Relaxed structures from a DFT study of interstitial H in amorphous In-Zn oxide (In:Zn = 2:1)

They can include metastable forms and reference structures, such as a clean host or a free molecule. Learned potentials proposed many of the starting structures, and made any amorphous part.

A periodic cell (HIn48O96Zn24, charge -1), relaxed in HSE06:
169
Lattice="13.0295 0 0 0 13.0295 0 0 0 13.0295" pbc="T T T"
In 7.067 11.16 0.045
O 0.314 2.3 0.191
O 0.627 11.732 0.202
O 10.955 5.393 0.285
O 8.919 3.261 0.384
O 0.416 6.725 0.547
Zn 1.704 5.245 0.737
In 7.99 1.276 0.843
In 2.257 2.264 0.785
O 7.343 6.355 0.82
O 3.282 6.472 0.84
O 10.235 8.058 0.766
O 8.131 9.664 0.976
O 4.274 1.916 1.113
O 5.328 10.081 1.086
In 12.444 10.341 1.083
Zn 4.902 0.067 1.27
In 12.524 0.633 1.263
In 6.51 8.204 1.284
Zn 2.263 11.943 1.283
In 1.823 8.171 1.408
In 7.202 4.396 1.486
O 6.798 12.521 1.596
In 10.58 3.856 1.689
In 11.726 6.852 1.747
O 1.521 0.654 2.007
O 2.331 3.98 2.01
O 11.608 11.919 2.061
O 11.319 2.037 2.35
O 6.829 2.383 2.308
O 12.825 8.746 2.273
O 2.3 10.139 2.264
Zn 9.295 8.999 2.482
Zn 4.808 2.92 2.649
O 8.972 4.9 2.567
O 11.975 5.035 2.833
In 3.969 6.256 2.764
O 3.976 12.301 2.787
O 5.512 4.759 2.854
O 5.072 8.045 3
In 4.383 10.213 2.958
O 7.811 7.93 3.144
O 8.938 0.421 3.26
O 2.138 7.217 3.298
O 10.553 7.663 3.403
In 7.6 11.775 3.464
Zn 10.472 12.01 3.538
Zn 2.674 0.465 3.629
Zn 2.311 3.795 3.915
O 9.28 10.521 3.914
O 3.451 2.234 3.953
In 8.96 6.333 4.007
Zn 1.751 10.67 4.117
In 10.51 1.763 4.233
O 6.164 10.45 4.179
In 7.341 1.774 4.268
In 12.161 8.546 4.349
O 8.898 2.937 4.725
O 3.605 5.35 4.652
In 6.453 8.344 4.687
In 12.163 4.811 4.864
O 1.533 12.494 4.85
O 3.564 10.331 4.962
O 11.279 13.02 5.011
In 5.583 4.923 5.098
O 6.922 12.947 5.148
O 7.116 6.269 5.158
In 1.857 6.473 5.233
O 0.563 9.685 5.191
O 12.806 6.79 5.318
O 5.91 2.909 5.364
O 1.234 4.383 5.416
Zn 5.22 11.673 5.534
O 11.452 3.052 5.598
O 10.237 5.674 5.593
Zn 0.034 0.362 5.654
Zn 4.262 1.893 5.652
Zn 9.327 9.809 5.895
O 11.086 9.055 6.116
O 4.106 0.076 6.188
O 7.884 8.581 6.266
In 9.572 3.79 6.49
O 5.249 8.329 6.525
In 3.359 9.069 6.581
Zn 2.457 12.189 6.577
O 0.884 1.697 6.781
Zn 10.621 12.569 6.894
In 11.254 7.035 7.033
O 2.45 7.272 7.058
In 12.901 10.068 7.142
O 9.35 0.968 7.212
O 7.736 4.376 7.191
O 5.336 5.391 7.246
In 7.569 12.825 7.243
In 1.877 3.462 7.293
In 7.459 6.436 7.308
O 9.157 11.235 7.289
O 3.841 2.698 7.437
Zn 6.61 9.492 7.399
O 2.041 10.386 7.428
O 5.884 11.313 7.419
O 12.506 12.143 7.355
In 6.01 3.363 7.717
O 12.559 5.465 7.838
O 6.348 1.336 7.935
O 9.42 6.835 8.002
Zn 4.304 0.787 8.093
O 12.623 8.264 8.164
O 10.151 3.635 8.434
Zn 0.969 6.674 8.478
O 2.462 12.865 8.508
In 0.577 0.718 8.595
O 2.41 5.085 8.605
In 4.124 6.351 8.603
Zn 9.84 1.778 8.866
In 12.078 3.8 8.936
O 7.085 9.648 9.255
Zn 2.092 10.938 9.276
O 11.803 1.466 9.373
O 1.012 2.939 9.358
O 6.811 6.637 9.428
In 8.97 10.838 9.447
O 7.568 12.44 9.448
In 5.645 11.379 9.595
H 11.029 12.916 9.64
O 4.102 8.108 9.697
O 6.216 3.266 9.811
O 4.895 0.336 9.942
O 0.301 10.483 9.865
In 9.303 7.084 9.972
O 10.134 9.214 9.995
O 10.671 12.157 10.141
In 6.855 1.311 10.189
In 12.264 8.692 10.242
O 0.888 7.24 10.405
O 3.578 11.028 10.424
In 2.61 4.017 10.475
O 8.99 1.799 10.613
O 4.3 5.357 10.635
In 6.245 8.338 10.649
O 1.003 0.319 10.752
In 6.595 4.974 10.793
O 11.192 6.976 10.925
Zn 2.567 8 10.904
In 3.127 0.156 11.026
O 11.621 3.83 11.03
O 8.681 5.235 11.154
In 12.744 2.02 11.297
In 12.645 11.779 11.346
Zn 9.597 3.521 11.468
O 5.933 10.466 11.492
O 3.204 2.299 11.646
O 8.284 7.944 11.584
O 8.741 11.209 11.739
In 12.577 5.72 11.783
In 9.596 0.149 11.9
O 1.331 4.657 11.941
In 9.671 9.405 12.248
O 11.718 9.984 12.2
O 11.626 0.423 12.313
O 6.479 1.242 12.276
Zn 5.073 2.571 12.427
O 5.395 7.821 12.445
In 4.046 10.209 12.402
Zn 4.597 6.048 12.516
O 2.421 8.975 12.56
O 5.831 4.374 12.731
In 9.143 6.412 12.921
O 3.641 12.292 12.905

A periodic cell (In48O96Zn24), relaxed in r2SCAN:
168
Lattice="13.0295 0 0 0 13.0295 0 0 0 13.0295" pbc="T T T"
In 9.059 6.406 0.073
In 7.025 11.246 0.1
O 0.446 11.764 0.091
O 0.26 2.263 0.19
O 10.952 5.396 0.29
O 9.233 2.825 0.352
O 0.416 6.715 0.586
In 2.234 2.238 0.74
O 7.073 6.415 0.686
Zn 1.732 5.255 0.771
O 10.215 8.093 0.779
O 3.265 6.537 0.884
O 8.065 9.672 0.99
In 12.314 10.306 0.985
In 7.938 1.367 1.088
O 4.268 1.882 1.135
O 5.308 10.206 1.128
Zn 2.104 11.868 1.097
In 12.46 0.572 1.182
In 6.429 8.29 1.297
Zn 4.801 0.02 1.365
In 1.783 8.234 1.419
In 10.649 3.793 1.648
In 6.962 4.54 1.559
O 6.808 12.636 1.619
In 11.711 6.849 1.774
O 1.545 0.561 1.936
O 2.35 3.953 2.019
O 11.505 11.888 2.003
O 8.932 5.056 2.232
O 12.8 8.793 2.266
O 2.296 10.249 2.269
O 11.423 2.008 2.407
O 6.732 2.548 2.377
Zn 9.271 9.006 2.465
Zn 4.652 2.969 2.667
In 3.891 6.349 2.842
O 5.377 4.817 2.937
O 11.895 5.019 2.884
O 5.03 8.127 3.025
In 4.375 10.293 3.013
O 8.866 0.576 3.098
O 7.794 7.89 3.097
O 4.231 12.418 3.083
O 2.063 7.303 3.342
O 10.53 7.683 3.421
In 7.602 11.852 3.479
Zn 2.66 0.437 3.58
Zn 10.555 11.945 3.586
Zn 2.227 3.817 3.931
O 9.266 10.549 3.879
O 3.358 2.247 3.983
In 8.957 6.277 3.955
Zn 1.716 10.696 4.136
In 10.471 1.77 4.226
O 6.21 10.481 4.223
In 7.277 1.907 4.332
In 12.159 8.588 4.359
O 8.891 3.096 4.6
O 3.524 5.409 4.724
In 6.471 8.353 4.678
O 1.521 12.514 4.848
In 12.131 4.781 4.925
O 3.553 10.398 4.988
O 11.247 13.019 5.008
O 6.954 0.006 5.146
O 7.114 6.259 5.139
In 5.505 4.98 5.173
In 1.782 6.52 5.293
O 12.737 6.798 5.322
O 0.636 9.622 5.255
O 5.819 2.95 5.436
O 1.189 4.392 5.441
Zn 5.207 11.766 5.49
Zn 0.02 0.404 5.631
O 10.187 5.661 5.583
Zn 4.154 1.919 5.681
O 11.415 3.001 5.662
Zn 9.322 9.809 5.809
O 11.084 9.109 6.131
O 4.111 0.113 6.27
O 7.895 8.59 6.269
In 9.53 3.779 6.502
O 5.239 8.338 6.52
In 3.337 9.101 6.569
Zn 2.445 12.241 6.6
O 0.964 1.669 6.763
In 11.22 7.04 7.033
Zn 10.673 12.614 6.978
O 9.368 1.04 7.116
O 2.431 7.311 7.12
O 9.16 11.281 7.143
O 7.687 4.365 7.191
In 12.926 10.078 7.223
In 7.598 12.866 7.232
In 1.855 3.485 7.336
O 5.339 5.459 7.304
In 7.468 6.45 7.315
O 12.557 12.188 7.315
Zn 6.582 9.525 7.356
O 2.062 10.455 7.446
O 5.946 11.377 7.417
O 3.839 2.714 7.504
In 5.954 3.389 7.77
O 12.594 5.431 7.765
O 6.39 1.352 7.995
O 9.411 6.833 8.036
Zn 4.321 0.796 8.155
O 12.608 8.217 8.17
O 10.099 3.735 8.471
Zn 0.945 6.659 8.513
In 0.57 0.72 8.598
O 2.408 5.117 8.646
In 4.073 6.428 8.605
O 2.51 12.895 8.622
Zn 9.906 1.825 8.769
In 12.07 3.829 8.94
O 7.115 9.647 9.212
In 9.079 10.711 9.19
O 11.815 1.62 9.297
Zn 2.129 10.889 9.317
O 1.063 2.946 9.383
O 6.898 6.624 9.506
O 7.743 12.432 9.538
In 5.731 11.395 9.605
O 4.099 8.172 9.719
O 0.298 10.419 9.747
O 10.699 11.956 9.848
O 6.104 3.272 9.884
O 4.96 0.326 10.01
In 9.248 6.968 10.048
O 10.044 9.108 10.03
In 6.864 1.346 10.187
In 12.221 8.636 10.253
O 0.893 7.214 10.443
O 3.625 11.007 10.438
O 8.968 1.885 10.509
In 2.649 4.004 10.503
O 0.921 0.289 10.747
O 4.306 5.426 10.694
In 6.272 8.355 10.661
O 11.202 6.872 10.847
In 6.555 4.97 10.883
Zn 2.543 8.043 10.916
In 3.089 0.117 10.983
O 11.627 3.844 11.049
In 9.642 0.065 11.207
In 12.476 11.76 11.154
In 12.701 2.006 11.279
O 8.641 5.169 11.339
Zn 9.666 3.5 11.499
O 6.024 10.495 11.495
O 3.239 2.242 11.659
O 8.234 7.933 11.664
In 12.596 5.698 11.811
O 1.368 4.614 12.001
O 11.667 9.912 12.089
O 11.441 0.452 12.204
In 9.573 9.464 12.243
O 8.879 11.493 12.21
O 6.687 1.205 12.341
O 5.225 8.012 12.436
In 4.092 10.142 12.387
Zn 5.121 2.453 12.464
Zn 4.538 6.163 12.521
O 2.333 9.049 12.561
O 5.765 4.291 12.79
O 3.619 12.266 12.929
